Relaxed structures from a DFT study of an ordered monolayer of the amine C6H7N (R-NH2 → RNH2*, R = phenyl) on bare anatase TiO2(101)

They can include metastable forms, forms that only their symmetry keeps from distorting, and reference structures, such as a clean host or a free molecule. Many lattices were held, and may come from another functional. Learned potentials proposed many of the starting structures, and made any amorphous part.

A slab (12 C, 14 H, 2 N, 32 O and 16 Ti atoms), relaxed in rev-vdW-DF2 with the first 12 atoms held:
76
Lattice="1.8875 5.1237 0 -7.5501 0 0 0 0 36" pbc="T T F"
O -3.777 1.525 1
O -0.002 1.525 1
O -5.664 3.627 1.66
O -1.889 3.627 1.66
Ti -3.776 3.12 1.879
Ti -0.001 3.12 1.879
Ti -3.777 0.345 2.408
Ti -0.002 0.345 2.408
O -3.777 5.083 2.402
O -0.002 5.083 2.402
O -3.776 2.171 3.378
O -0.001 2.171 3.378
O -5.661 5.034 4.475
O -1.886 5.034 4.474
Ti -3.773 1.654 5.335
Ti 0.003 1.653 5.335
O -5.661 2.068 5.393
O -1.886 2.068 5.392
O -3.772 3.565 5.978
O 0.002 3.565 5.978
Ti -5.661 3.941 6.054
Ti -1.885 3.941 6.053
O -3.772 0.621 6.889
O 0.002 0.621 6.889
O -5.659 3.53 8.027
O -1.884 3.53 8.027
Ti 0.005 0.201 8.85
Ti -3.77 0.201 8.85
O -5.658 0.595 8.926
O -1.883 0.595 8.927
O -3.771 2.083 9.526
O 0.004 2.082 9.526
Ti -5.658 2.476 9.609
Ti -1.883 2.476 9.609
O -5.655 4.267 10.423
O -1.88 4.267 10.423
O -5.667 2.045 11.564
O -1.892 2.045 11.565
Ti -5.673 3.879 12.416
Ti -1.898 3.879 12.416
O -3.769 4.277 12.461
O 0.006 4.276 12.462
O -3.769 0.615 13.219
O 0.006 0.615 13.218
Ti -5.62 1.106 13.157
Ti -1.845 1.106 13.158
O -5.628 2.777 13.961
O -1.853 2.777 13.962
H -4.269 4.224 14.988
H -0.493 4.224 14.988
N -5.933 0.067 15.27
N -2.158 0.068 15.27
H -6.839 0.533 15.409
H -3.064 0.532 15.41
C -5.205 0.091 16.496
C -1.429 0.092 16.497
H -5.121 2.231 16.564
H -1.347 2.232 16.564
H -3.198 3.084 16.657
H 0.579 3.085 16.658
C -4.881 1.31 17.094
C -1.106 1.311 17.095
C -2.966 4.031 17.142
C 0.81 4.032 17.143
C -4.287 1.333 18.357
C -0.512 1.334 18.358
C -2.376 4.064 18.404
C 1.401 4.065 18.405
H -4.054 2.288 18.821
H -0.279 2.289 18.821
H -5.913 3.131 18.91
H -2.14 3.129 18.909
C -3.994 0.152 19.032
C -0.218 0.154 19.032
H -7.31 0.179 20.023
H -3.536 0.177 20.023

A slab (12 C, 14 H, 2 N, 32 O and 16 Ti atoms), relaxed in rev-vdW-DF2 with the first 12 atoms held:
76
Lattice="1.8875 5.1237 0 -7.5501 0 0 0 0 36" pbc="T T F"
O -3.777 1.525 1
O -0.002 1.525 1
O -5.664 3.627 1.66
O -1.889 3.627 1.66
Ti -3.776 3.12 1.879
Ti -0.001 3.12 1.879
Ti -3.777 0.345 2.408
Ti -0.002 0.345 2.408
O -3.777 5.083 2.402
O -0.002 5.083 2.402
O -3.776 2.171 3.378
O -0.001 2.171 3.378
O -5.662 5.032 4.478
O -1.885 5.034 4.47
Ti 0.003 1.649 5.336
Ti -3.774 1.66 5.338
O -5.662 2.067 5.393
O -1.885 2.066 5.393
O -3.773 3.563 5.975
O 0.002 3.565 5.979
Ti -1.883 3.948 6.032
Ti -5.663 3.941 6.056
O -3.778 0.618 6.887
O 0.008 0.615 6.892
O -5.657 3.518 8.032
O -1.888 3.527 8.012
Ti -3.772 0.199 8.859
Ti 0.004 0.178 8.856
O -5.66 0.575 8.941
O -1.883 0.586 8.912
O -3.773 2.072 9.522
O 0.004 2.072 9.517
Ti -5.665 2.461 9.622
Ti -1.879 2.48 9.558
O -5.674 4.246 10.433
O -1.867 4.244 10.422
O -1.886 2.003 11.52
O -5.664 2.005 11.575
Ti -5.654 3.831 12.438
O -3.77 4.259 12.439
Ti -1.888 3.854 12.452
O 0.007 4.22 12.488
Ti -1.88 1.075 13.042
O -0.014 0.574 13.249
Ti -5.669 1.059 13.184
O -3.752 0.545 13.289
O -1.926 2.694 13.922
O -5.591 2.73 13.963
H -4.079 4.121 14.988
N -3.818 5.084 15.245
H -2.831 5.086 15.52
H 1.238 4.291 15.782
C -6.554 0.485 16.264
C 1.585 5.106 16.424
H -5.08 1.918 16.962
C -6.085 1.505 17.098
C -1.108 0.477 17.451
H -2.104 0.048 17.598
C 0.652 1.99 18.123
H -2.626 3.001 18.142
C -0.629 1.468 18.313
H -3.473 4.465 18.351
N -3.481 3.452 18.462
H -6.514 2.758 18.796
H -1.222 1.804 19.167
H -3.236 0.977 19.482
C -4.023 2.992 19.662
C -3.846 1.66 20.08
H -4.983 4.874 20.126
C -4.839 3.836 20.438
C -4.462 1.194 21.241
H -4.312 0.155 21.545
C -5.461 3.356 21.588
C -5.28 2.033 22.002
H 1.456 4.03 22.172
H -5.765 1.661 22.905

A slab (12 C, 14 H, 2 N, 32 O and 16 Ti atoms), relaxed in rev-vdW-DF2 with the first 12 atoms held:
76
Lattice="1.8875 5.1237 0 -7.5501 0 0 0 0 36" pbc="T T F"
O -3.777 1.525 1
O -0.002 1.525 1
O -5.664 3.627 1.66
O -1.889 3.627 1.66
Ti -3.776 3.12 1.879
Ti -0.001 3.12 1.879
Ti -3.777 0.345 2.408
Ti -0.002 0.345 2.408
O -3.777 5.083 2.402
O -0.002 5.083 2.402
O -3.776 2.171 3.378
O -0.001 2.171 3.378
O -5.662 5.034 4.476
O -1.886 5.034 4.475
Ti -3.774 1.654 5.333
Ti 0.002 1.652 5.336
O -5.661 2.067 5.394
O -1.886 2.068 5.393
O -3.774 3.565 5.977
O 0.002 3.564 5.981
Ti -5.661 3.941 6.055
Ti -1.886 3.94 6.054
O -3.775 0.622 6.888
O 0.002 0.62 6.89
O -5.656 3.531 8.031
O -1.889 3.532 8.027
Ti -3.775 0.205 8.842
Ti 0.003 0.2 8.852
O -5.66 0.596 8.93
O -1.886 0.597 8.924
O -3.774 2.082 9.537
O 0.003 2.084 9.52
Ti -5.662 2.479 9.616
Ti -1.885 2.472 9.61
O -5.665 4.269 10.428
O -1.884 4.271 10.417
O -5.681 2.047 11.573
O -1.866 2.052 11.564
Ti -5.653 3.889 12.427
Ti -1.871 3.906 12.39
O -3.776 4.287 12.458
O 0.004 4.301 12.472
O -3.777 0.638 13.205
Ti -5.696 1.117 13.168
Ti -1.915 1.131 13.175
O 0 0.615 13.263
O -1.893 2.814 13.943
O -5.665 2.781 13.96
H -3.41 4.128 14.868
H -0.161 4.242 15.129
N -1.779 0.099 15.305
H -0.748 0.096 15.29
N -3.473 5.062 15.3
H -4.401 0.294 15.379
H -2.095 2.608 16.15
H -5.299 3.276 16.125
C -2.208 0.519 16.62
C -4.07 4.987 16.593
C -2.267 1.876 16.941
C -4.997 3.986 16.902
H -4.806 1.506 17.358
H -0.552 3.637 17.352
C -5.561 0.756 17.589
C -0.598 4.696 17.608
C -2.56 2.268 18.25
C -5.489 3.885 18.202
H -6.195 3.092 18.438
H -2.649 3.327 18.484
C -6.057 0.641 18.887
C -0.865 5.09 18.917
C -2.771 1.318 19.249
C -5.081 4.761 19.205
H -5.7 1.325 19.66
H -1.041 4.331 19.683
H -5.475 4.666 20.219
H -2.985 1.637 20.272

A slab (12 C, 14 H, 2 N, 48 O and 24 Ti atoms), relaxed in rev-vdW-DF2 with the first 18 atoms held:
100
Lattice="-9.4376 5.1237 0 -1.8875 -5.1237 0 0 0 36" pbc="T T F"
O -1.889 -3.598 1
O -7.552 1.525 1
O -3.777 1.525 1
O -7.552 -1.496 1.66
O -3.777 -1.496 1.66
O -9.44 3.627 1.66
Ti -5.664 -2.004 1.879
Ti -1.889 -2.004 1.879
Ti -7.551 3.12 1.879
Ti -1.89 -4.779 2.408
O -9.439 -0.04 2.402
O -5.664 -0.04 2.402
O -1.889 -0.04 2.402
Ti -7.552 0.345 2.408
Ti -3.777 0.345 2.408
O -5.664 -2.953 3.378
O -1.889 -2.953 3.378
O -7.552 2.171 3.378
O -7.548 -0.093 4.476
O -3.777 -0.093 4.48
O -9.437 5.035 4.466
Ti -1.891 -3.46 5.334
Ti -7.546 1.648 5.339
Ti -3.776 1.647 5.34
O -3.777 -3.059 5.396
O -9.437 2.066 5.389
O -5.662 2.064 5.395
O -5.662 -1.563 5.983
O -1.889 -1.56 5.972
O -7.548 3.564 5.977
Ti -9.434 3.944 6.024
Ti -7.548 -1.182 6.054
Ti -3.78 -1.181 6.06
O -1.893 -4.504 6.881
O -7.543 0.614 6.89
O -3.777 0.615 6.896
O -7.539 -1.604 8.035
O -3.772 -1.603 8.04
O -9.443 3.529 7.996
Ti -1.895 -4.915 8.839
Ti -7.54 0.177 8.862
Ti -3.775 0.181 8.869
O -9.435 0.584 8.903
O -5.659 0.577 8.941
O -1.889 0.583 8.936
O -5.662 -3.053 9.537
O -1.887 -3.053 9.524
O -7.542 2.076 9.501
Ti -9.427 2.469 9.533
Ti -3.78 -2.653 9.63
Ti -5.66 2.467 9.622
O -7.556 -0.875 10.438
O -3.782 -0.873 10.443
O -9.433 4.244 10.399
O -9.399 2.013 11.488
O -3.792 -3.105 11.585
O -5.664 2.005 11.583
Ti -9.449 3.87 12.385
Ti -7.558 -1.287 12.462
Ti -3.782 -1.286 12.469
O -9.439 -0.903 12.484
O -5.665 -0.864 12.492
O -1.9 -0.873 12.456
Ti -9.435 1.092 13.017
O -1.871 -4.539 13.133
Ti -3.771 -4.062 13.176
Ti -5.646 1.062 13.177
O -7.58 0.578 13.266
O -3.769 0.561 13.326
O -9.501 2.711 13.884
O -3.776 -2.393 13.982
O -5.641 2.738 13.968
H -1.502 -0.951 15.079
H -5.701 -0.881 15.26
N -1.577 0.054 15.295
H -6.925 0.244 15.338
N -5.907 0.121 15.359
H -8.59 4.024 15.476
H -2.464 0.23 15.783
C -2.345 -4.592 16.038
C -10.556 -0.149 16.014
H -6.47 2.522 16.353
C -5.298 0.716 16.496
H -8.515 -0.169 16.696
C -9.459 0.384 16.697
C -2.455 -3.394 16.752
H -3.418 -2.88 16.766
H -4.027 -0.974 16.898
C -5.685 2 16.906
C -4.288 0.044 17.195
C -1.351 -2.87 17.425
C -9.562 1.587 17.399
H -8.697 1.998 17.924
H -1.447 -1.929 17.974
C -5.047 2.604 17.989
H -7.238 -1.517 18.304
C -3.651 0.659 18.277
C -4.022 1.944 18.674
H -2.863 0.125 18.814
H -5.41 -2.696 19.516

A slab (12 C, 14 H, 2 N, 48 O and 24 Ti atoms), relaxed in rev-vdW-DF2 with the first 18 atoms held:
100
Lattice="-5.6626 -5.1237 0 5.6626 -5.1237 0 0 0 36" pbc="T T F"
O -0.002 -8.722 1
O -1.889 -3.598 1
O 1.886 -3.598 1
O -1.889 -6.62 1.66
O 1.886 -6.62 1.66
O -0.002 -1.496 1.66
Ti -0.001 -7.128 1.879
Ti -1.889 -2.004 1.879
Ti 1.886 -2.004 1.879
Ti -0.002 -9.903 2.408
O -3.777 -5.164 2.402
O -0.002 -5.164 2.402
O 3.773 -5.164 2.402
Ti -1.89 -4.779 2.408
Ti 1.885 -4.779 2.408
O -0.001 -8.077 3.378
O -1.889 -2.953 3.378
O 1.886 -2.953 3.378
O -1.888 -5.213 4.477
O 1.885 -5.213 4.476
O -0.002 -0.085 4.47
Ti -0.002 -8.581 5.337
Ti -1.89 -3.469 5.337
Ti 1.886 -3.467 5.336
O -1.889 -8.175 5.394
O 1.886 -8.175 5.393
O -0.002 -3.053 5.392
O -3.777 -6.679 5.976
O -0.001 -6.679 5.981
O 3.774 -6.679 5.975
Ti -0.002 -1.173 6.031
Ti -1.891 -6.3 6.056
Ti 1.889 -6.299 6.053
O -0.001 -9.621 6.885
O -1.893 -4.501 6.891
O 1.889 -4.5 6.888
O -1.889 -6.717 8.034
O 1.889 -6.714 8.032
O -0.002 -1.584 8.01
Ti -0.001 -10.028 8.851
Ti -1.889 -4.931 8.858
Ti 1.886 -4.928 8.856
O -3.773 -4.529 8.933
O -0.002 -4.524 8.915
O 3.773 -4.533 8.933
O -0.001 -8.164 9.525
O -1.888 -3.037 9.525
O 1.888 -3.036 9.517
Ti -1.893 -7.772 9.62
Ti 1.894 -7.768 9.617
Ti 0 -2.633 9.554
O -1.88 -5.99 10.432
O 1.871 -5.978 10.43
O 0.001 -0.86 10.415
O 0.016 -3.081 11.519
O -1.887 -8.232 11.58
O 1.882 -8.211 11.566
Ti -1.89 -6.403 12.438
Ti 1.873 -6.387 12.438
O 3.768 -5.964 12.446
Ti 0 -1.216 12.423
O -3.773 -5.974 12.459
O -0.006 -5.998 12.489
Ti -0.005 -4.002 13.044
O -1.864 -4.524 13.204
Ti 3.767 -4.055 13.184
Ti -3.747 -4.032 13.165
O 0.006 -9.659 13.281
O 1.852 -4.535 13.28
O -0.014 -2.373 13.923
O -1.937 -7.503 13.963
O 1.913 -7.485 13.956
H -3.506 -6.007 15.061
H 4.314 -6.047 15.191
H 2.722 -5.619 15.179
N 3.674 -5.243 15.27
N -3.624 -5.008 15.278
H -1.182 -6.053 15.634
H -4.564 -4.845 15.652
H 2.132 -3.253 16.127
C -1.361 -5.147 16.22
C -2.612 -4.517 16.157
C 3.86 -4.503 16.475
C 2.973 -3.464 16.793
H 1.824 -8.01 16.863
C -2.864 -3.377 16.929
H 0.592 -5.141 17.129
C -0.376 -4.635 17.066
H -0.081 -0.51 17.121
C 4.94 -4.771 17.324
C -0.624 -3.503 17.846
C -1.873 -2.881 17.777
C -2.479 -7.824 17.939
H -3.166 -7.006 18.175
H -2.081 -1.999 18.387
C -0.509 -9.111 18.462
H 0.149 -3.118 18.515
C -1.383 -8.07 18.772
H 0.343 -9.328 19.112
H -1.216 -7.454 19.657

A slab (12 C, 14 H, 2 N, 48 O and 24 Ti atoms), relaxed in rev-vdW-DF2 with the first 18 atoms held:
100
Lattice="-9.4376 5.1237 0 -1.8875 -5.1237 0 0 0 36" pbc="T T F"
O -1.889 -3.598 1
O -7.552 1.525 1
O -3.777 1.525 1
O -7.552 -1.496 1.66
O -3.777 -1.496 1.66
O -9.44 3.627 1.66
Ti -5.664 -2.004 1.879
Ti -1.889 -2.004 1.879
Ti -7.551 3.12 1.879
Ti -1.89 -4.779 2.408
O -9.439 -0.04 2.402
O -5.664 -0.04 2.402
O -1.889 -0.04 2.402
Ti -7.552 0.345 2.408
Ti -3.777 0.345 2.408
O -5.664 -2.953 3.378
O -1.889 -2.953 3.378
O -7.552 2.171 3.378
O -7.551 -0.093 4.478
O -3.775 -0.09 4.468
O -9.437 5.031 4.474
Ti -1.886 -3.475 5.336
Ti -7.55 1.648 5.338
Ti -3.776 1.662 5.338
O -3.774 -3.057 5.39
O -9.437 2.063 5.395
O -5.664 2.064 5.395
O -5.663 -1.561 5.977
O -1.886 -1.561 5.977
Ti -3.772 -1.177 6.03
O -7.55 3.562 5.978
Ti -7.554 -1.184 6.056
Ti -9.437 3.939 6.053
O -1.883 -4.509 6.889
O -7.549 0.614 6.894
O -3.775 0.619 6.884
O -7.553 -1.606 8.034
O -3.777 -1.594 8.008
O -9.427 3.52 8.027
Ti -1.88 -4.943 8.853
Ti -7.547 0.181 8.86
Ti -3.774 0.205 8.854
O -9.432 0.578 8.935
O -5.661 0.58 8.932
O -1.883 0.585 8.914
O -5.659 -3.05 9.516
O -1.883 -3.047 9.504
Ti -3.764 -2.645 9.55
O -7.547 2.067 9.542
Ti -9.435 2.463 9.615
Ti -5.664 2.465 9.621
O -7.543 -0.879 10.434
O -3.765 -0.874 10.417
O -9.438 4.251 10.427
O -3.766 -3.104 11.511
O -9.458 2.013 11.563
O -5.645 2.01 11.581
Ti -7.543 -1.277 12.44
Ti -3.766 -1.25 12.431
Ti -9.426 3.834 12.434
O -9.431 -0.871 12.454
O -5.655 -0.86 12.467
O -1.88 -0.888 12.474
Ti -3.761 -4.03 13.034
O -1.904 -4.546 13.234
Ti -9.453 1.063 13.165
Ti -5.673 1.069 13.18
O -7.548 0.574 13.271
O -3.741 0.568 13.267
O -3.797 -2.41 13.917
O -9.38 2.734 13.951
O -5.667 2.749 13.966
H -7.701 4.174 15.039
H -4.654 -0.524 15.167
N -9.5 0.05 15.27
N -5.54 -0.019 15.304
H -6.281 -0.73 15.36
H -0.607 -1.005 15.647
H -8.545 0.233 15.588
H -3.581 1.687 15.895
C -10.467 0.475 16.233
C -0.39 -0.159 16.305
C -5.507 0.856 16.43
C -4.412 1.714 16.605
H -9.215 2.06 16.999
C -10.178 1.55 17.079
H -7.407 0.209 17.239
C -1.329 0.278 17.24
H -2.296 -0.228 17.301
C -6.578 0.917 17.328
C -6.286 -2.511 17.669
H -5.423 -1.853 17.803
C -1.684 -3.154 18.017
C -2.925 -3.788 18.105
C -6.568 1.838 18.378
C -5.478 2.691 18.555
H -1.442 -2.321 18.682
H -3.661 -3.463 18.843
H -7.414 1.873 19.069
H -7.351 -1.718 19.38

A slab (6 C, 7 H, 1 N, 32 O and 16 Ti atoms), relaxed in rev-vdW-DF2 with the first 12 atoms held:
62
Lattice="1.8875 5.1237 0 -7.5501 0 0 0 0 36" pbc="T T F"
O -3.777 1.525 1
O -0.002 1.525 1
O -5.664 3.627 1.66
O -1.889 3.627 1.66
Ti -3.776 3.12 1.879
Ti -0.001 3.12 1.879
Ti -3.777 0.345 2.408
Ti -0.002 0.345 2.408
O -3.777 5.083 2.402
O -0.002 5.083 2.402
O -3.776 2.171 3.378
O -0.001 2.171 3.378
O -5.663 5.032 4.477
O -1.884 5.035 4.469
Ti 0.004 1.647 5.338
Ti -3.775 1.661 5.337
O -5.662 2.065 5.395
O -1.885 2.066 5.393
O -3.773 3.564 5.969
O 0.003 3.564 5.983
Ti -1.883 3.946 6.031
Ti -5.663 3.943 6.057
O -3.779 0.618 6.887
O 0.006 0.613 6.891
O -5.643 3.52 8.036
O -1.896 3.525 8.007
Ti -3.778 0.201 8.851
Ti 0.008 0.175 8.865
O -5.659 0.577 8.944
O -1.885 0.58 8.911
O -3.773 2.065 9.543
O 0.007 2.078 9.493
Ti -1.878 2.468 9.55
Ti -5.666 2.472 9.63
O -1.879 4.236 10.413
O -5.675 4.251 10.441
O -1.823 1.997 11.511
O -5.7 2.01 11.582
Ti -1.892 3.862 12.41
Ti -5.668 3.82 12.485
O -3.784 4.246 12.455
O 0.003 4.222 12.499
Ti -1.876 1.081 13.045
O -3.758 0.575 13.162
Ti -5.668 1.045 13.169
O -0.015 0.551 13.338
O -1.955 2.706 13.901
O -5.628 2.711 13.976
H -3.526 4.195 15.147
N -5.465 0.086 15.317
H -1.18 4.044 15.547
H -6.37 0.307 15.743
C -4.359 0.571 16.079
C -1.252 5.001 16.071
C -2.038 0.408 16.746
H 0.791 4.973 16.742
C -4.464 1.784 16.769
H -5.413 2.329 16.757
C -2.136 1.622 17.429
C -3.356 2.302 17.442
H -1.273 2.037 17.955
H -3.444 3.249 17.98

A slab (6 C, 7 H, 1 N, 32 O and 16 Ti atoms), relaxed in rev-vdW-DF2 with the first 12 atoms held:
62
Lattice="1.8875 5.1237 0 -7.5501 0 0 0 0 36" pbc="T T F"
O -3.777 1.525 1
O -0.002 1.525 1
O -5.664 3.627 1.66
O -1.889 3.627 1.66
Ti -3.776 3.12 1.879
Ti -0.001 3.12 1.879
Ti -3.777 0.345 2.408
Ti -0.002 0.345 2.408
O -3.777 5.083 2.402
O -0.002 5.083 2.402
O -3.776 2.171 3.378
O -0.001 2.171 3.378
O -5.661 5.033 4.476
O -1.886 5.034 4.471
Ti -3.773 1.659 5.339
Ti 0.003 1.653 5.336
O -5.661 2.068 5.392
O -1.885 2.065 5.395
O -3.772 3.564 5.977
O 0.002 3.565 5.976
Ti -1.884 3.948 6.035
Ti -5.661 3.942 6.052
O -3.777 0.616 6.887
O 0.009 0.617 6.891
O -5.662 3.519 8.028
O -1.882 3.527 8.016
Ti -3.768 0.196 8.862
Ti 0.003 0.18 8.852
O -5.659 0.574 8.939
O -1.881 0.587 8.914
O -3.771 2.076 9.51
O 0.004 2.069 9.529
Ti -5.661 2.459 9.613
Ti -1.878 2.481 9.568
O -5.67 4.244 10.427
O -1.864 4.246 10.428
O -1.916 2.004 11.529
O -5.64 2.007 11.566
Ti -5.647 3.84 12.422
O -3.764 4.259 12.449
Ti -1.885 3.851 12.467
O 0.007 4.218 12.496
Ti -1.883 1.074 13.054
O -0.007 0.592 13.185
Ti -5.658 1.065 13.171
O -3.755 0.538 13.321
O -1.915 2.692 13.93
O -5.589 2.738 13.951
H -4.119 4.171 15.05
N -5.845 0.034 15.295
H 1.071 4.26 15.482
H -4.912 0.126 15.708
C -0.622 0.033 16.077
C -6.876 0.569 16.126
H -2.646 0.195 16.779
C -1.643 0.63 16.818
C -6.615 1.681 16.932
H -5.606 2.103 16.963
C -1.389 1.749 17.614
C -0.092 2.262 17.676
H -2.192 2.21 18.194
H 0.127 3.13 18.301

A slab (6 C, 7 H, 1 N, 32 O and 16 Ti atoms), relaxed in rev-vdW-DF2 with the first 12 atoms held:
62
Lattice="1.8875 5.1237 0 -7.5501 0 0 0 0 36" pbc="T T F"
O -3.777 1.525 1
O -0.002 1.525 1
O -5.664 3.627 1.66
O -1.889 3.627 1.66
Ti -3.776 3.12 1.879
Ti -0.001 3.12 1.879
Ti -3.777 0.345 2.408
Ti -0.002 0.345 2.408
O -3.777 5.083 2.402
O -0.002 5.083 2.402
O -3.776 2.171 3.378
O -0.001 2.171 3.378
O -5.663 5.032 4.477
O -1.883 5.035 4.47
Ti 0.004 1.649 5.338
Ti -3.776 1.662 5.337
O -5.662 2.065 5.395
O -1.885 2.066 5.393
O -3.773 3.565 5.97
O 0.003 3.565 5.982
Ti -1.883 3.946 6.031
Ti -5.663 3.945 6.057
O -3.779 0.619 6.887
O 0.007 0.613 6.892
O -5.645 3.519 8.037
O -1.893 3.525 8.007
Ti -3.777 0.201 8.851
Ti 0.009 0.176 8.866
O -5.658 0.576 8.945
O -1.884 0.58 8.912
O -3.772 2.066 9.541
O 0.007 2.077 9.496
Ti -1.876 2.469 9.55
Ti -5.664 2.472 9.63
O -1.877 4.235 10.414
O -5.675 4.25 10.443
O -1.827 1.995 11.511
O -5.696 2.007 11.582
Ti -1.89 3.858 12.412
Ti -5.665 3.82 12.486
O -3.782 4.244 12.458
O 0.004 4.219 12.501
Ti -1.877 1.079 13.044
O -3.757 0.572 13.168
Ti -5.666 1.044 13.168
O -0.013 0.55 13.336
O -1.95 2.702 13.902
O -5.626 2.71 13.976
H -3.543 4.2 15.16
N -5.473 0.092 15.324
H -1.195 4.037 15.556
H -6.377 0.325 15.745
C -4.365 0.572 16.087
C -1.263 4.994 16.082
C -2.047 0.396 16.757
C -4.464 1.785 16.778
H -5.411 2.334 16.767
H 0.779 4.955 16.753
C -2.138 1.611 17.44
C -3.354 2.297 17.452
H -1.272 2.021 17.965
H -3.438 3.245 17.99
